Relaxed surfaces of MgC2B2 (P2221)

Miller indices refer to the conventional cell with roughly a = 5.4 Å, b = 4.7 Å, c = 7.4 Å. A slab's termination, or an adsorbate's site, needn't be the most stable one. Unless it was free, the lattice is the bulk crystal's, which may come from another functional.

A (001) slab (16 B, 16 C and 8 Mg atoms), relaxed in PBEsol with the first 18 atoms held:
40
Lattice="4.7414 0 0 0 5.4406 0 0 0 28.9798" pbc="T T F"
C 3.956 1.352 12.539
B 0.79 1.394 12.622
C 1.558 0 12.657
B 3.14 0 12.657
C 1.607 2.72 12.657
B 3.187 2.72 12.657
B 0.79 4.047 12.693
C 3.956 4.088 12.776
Mg 0 0.226 14.49
Mg 2.371 3.833 14.49
C 0.785 4.088 16.204
B 1.602 0 16.322
C 3.183 0 16.322
B 1.554 2.72 16.322
C 3.134 2.72 16.322
B 3.952 4.047 16.287
C 0.785 1.352 16.441
B 3.952 1.394 16.358
Mg 2.344 4.092 7.392
B 3.972 1.328 8.938
C 3.151 2.667 8.858
C 0.788 4.049 8.922
B 3.967 4.017 8.945
B 1.546 2.666 8.959
B 1.577 5.424 9.045
C 3.175 5.404 9.037
C 0.783 1.322 9.158
Mg 2.388 1.597 10.799
Mg 4.727 5.225 10.819
Mg 2.374 1.637 18.191
Mg 0 5.217 18.156
C 1.539 0.017 19.922
B 0.766 1.425 19.948
B 3.099 0.004 19.992
C 3.919 1.376 19.956
C 1.59 2.733 19.992
B 0.791 4.045 20.009
B 3.137 2.756 20.095
C 3.943 4.095 20.097
Mg 0.008 0.069 21.586

A (001) slab (32 B, 32 C and 16 Mg atoms), relaxed in PBEsol:
80
Lattice="4.7414 0 0 0 10.8813 0 0 0 28.9798" pbc="T T F"
Mg 4.737 5.523 7.347
Mg 2.364 9.51 7.365
B 3.974 1.372 8.928
B 1.578 2.72 8.881
C 3.14 2.693 8.921
B 3.934 4.016 8.932
C 0.779 4.073 8.854
C 0.792 9.519 8.942
B 1.587 0.019 9.018
B 1.62 5.41 8.983
C 3.185 5.434 9.041
B 3.957 6.826 9.035
B 1.559 8.152 8.986
C 3.144 8.158 8.966
B 3.973 9.497 8.969
C 3.179 10.872 9
C 0.79 1.361 9.091
C 0.796 6.778 9.083
Mg 2.373 1.652 10.77
Mg 4.732 5.165 10.812
Mg 2.375 7.014 10.82
Mg 4.733 10.711 10.813
C 3.955 1.355 12.542
C 3.956 6.793 12.543
B 0.792 1.394 12.622
B 0.788 6.834 12.615
C 1.605 8.162 12.639
B 3.186 8.163 12.644
C 1.556 0.002 12.67
B 3.136 0.004 12.655
C 1.609 2.722 12.661
B 3.187 2.72 12.659
B 0.791 4.047 12.701
C 1.559 5.44 12.658
B 3.141 5.441 12.662
B 0.786 9.491 12.679
C 3.957 4.088 12.78
C 3.954 9.532 12.762
Mg 4.74 0.23 14.487
Mg 2.377 3.837 14.501
Mg 0.002 5.671 14.493
Mg 2.365 9.277 14.479
C 0.788 4.091 16.218
C 0.785 9.529 16.2
B 1.6 0 16.318
C 3.182 0 16.322
B 1.556 2.722 16.336
C 3.136 2.721 16.341
B 3.956 4.051 16.301
B 1.605 5.445 16.325
C 3.186 5.443 16.31
B 1.555 8.16 16.321
C 3.132 8.162 16.318
B 3.95 9.488 16.279
C 0.786 1.353 16.437
B 3.954 1.394 16.365
C 0.786 6.795 16.438
B 3.95 6.835 16.358
Mg 2.367 1.574 18.16
Mg 0.009 5.27 18.167
Mg 2.369 7.092 18.21
Mg 0.01 10.606 18.167
C 3.945 1.337 19.897
B 0.784 1.385 19.945
C 3.952 6.801 19.889
C 1.556 10.875 19.938
C 1.598 2.717 20.014
B 3.182 2.711 19.993
B 0.769 4.056 20.01
C 3.949 4.078 20.038
C 1.562 5.431 19.98
B 3.154 5.46 19.962
B 0.807 9.457 20.048
B 3.122 10.85 19.997
B 0.767 6.813 20.052
C 1.602 8.133 20.059
B 3.163 8.161 20.099
C 3.962 9.513 20.126
Mg 0.004 0.083 21.633
Mg 2.377 4.07 21.615

A (001) slab (16 B, 16 C and 8 Mg atoms), relaxed in PBEsol with the first 20 atoms held:
40
Lattice="4.7414 0 0 0 5.4406 0 0 0 27.2658" pbc="T T F"
Mg 2.371 1.608 10.825
Mg 0 5.215 10.825
C 3.956 1.352 12.539
B 0.79 1.394 12.622
C 1.558 0 12.657
B 3.14 0 12.657
C 1.607 2.72 12.657
B 3.187 2.72 12.657
B 0.79 4.047 12.693
C 3.956 4.088 12.776
Mg 0 0.226 14.49
Mg 2.371 3.833 14.49
C 0.785 4.088 16.204
B 1.602 0 16.322
C 3.183 0 16.322
B 1.554 2.72 16.322
C 3.134 2.72 16.322
B 3.952 4.047 16.287
C 0.785 1.352 16.441
B 3.952 1.394 16.358
Mg 0.023 0.177 7.149
Mg 2.392 3.877 7.084
B 1.561 2.702 8.934
C 3.139 2.702 8.915
B 3.955 4.034 8.942
C 0.792 4.07 8.877
C 0.792 1.335 9.048
B 3.956 1.374 8.993
B 1.608 5.42 8.997
C 3.187 5.424 9.021
Mg 2.376 1.637 18.225
Mg 0.021 5.233 18.184
C 1.58 0.046 19.926
C 3.95 1.399 19.938
B 3.151 0.031 20.012
B 0.777 1.413 20.03
C 3.977 4.126 20.039
C 1.605 2.758 20.058
B 3.177 2.782 20.094
B 0.807 4.105 20.085
